Crystal record: Cs2GeSeTe (P21/m)

The starting structure is a guess, made by putting other elements into a known structure and scaling its cell.

The geometry is from PBEsol (GPAW, 450 eV cutoff) under symmetry constraints. Single-point runs followed with the hybrid HSE06 (VASP) and r2SCAN (VASP). Values from the machine-learned potential SevenNet-0 follow a separate relaxation.

Computing times, on virtual CPUs of a shared AMD EPYC server
Method | k-points | One run
PBEsol (GPAW) | 3×6×3 | 3.9 min on 2 CPUs
r2SCAN (VASP) | 3×6×3 | not given
MGGAC (VASP) | 3×6×3 | not given
HSE06 (VASP) | 2×4×2 | not given
SevenNet-0 | n/a | under 1 s on 1 CPU
One run is the wall time to compute the 10-atom cell from scratch, at fixed geometry with those k-points, plus any analysis of its bands, orbitals and charges, which differs between methods. Semilocal runs correct the energies, forces and stresses of HSE06 (VASP) for a coarse k-mesh, and a single run's time leaves them out.

Spin-orbit coupling is left out of the properties listed below, though the crystal holds Te. The HSE06 k-mesh is coarse, which can put its gap about 0.05 eV off.

The crystal is monoclinic (P21/m). Its primitive cell in POSCAR format:
Cs2GeSeTe
1.0
9.4842 0 0.089
0 4.3895 0
-1.9188 0 10.034
Ge Se Te Cs
2 2 2 4
Direct
0.5103 0.75 0.388
0.4897 0.25 0.612
0.7558 0.75 0.3568
0.2442 0.25 0.6432
0.6205 0.75 0.7783
0.3795 0.25 0.2217
0.1348 0.75 0.3801
0.8652 0.25 0.6199
0.2922 0.75 0.9091
0.7078 0.25 0.0909

At 0 K, SevenNet-0 finds no imaginary vibration in a supercell of 20 atoms.

Property | Method and value
Band gap (eV) | PBEsol gives 0.75, HSE06 gives 1.27, r2SCAN gives 1.00
Formation energy (eV/atom) | PBEsol gives −0.755, SevenNet-0 gives −0.846
Volume per atom (Å³) | PBEsol gives 41.85, SevenNet-0 gives 45.98
Bulk modulus (GPa) | SevenNet-0 gives 8
Harmonic-mean electron mass (m_e) | PBEsol gives 0.296, r2SCAN gives 0.322
Harmonic-mean hole mass (m_e) | PBEsol gives 0.50, r2SCAN gives 0.52

In PBEsol the gap is indirect; the valence edge is mainly Te p and Ge s.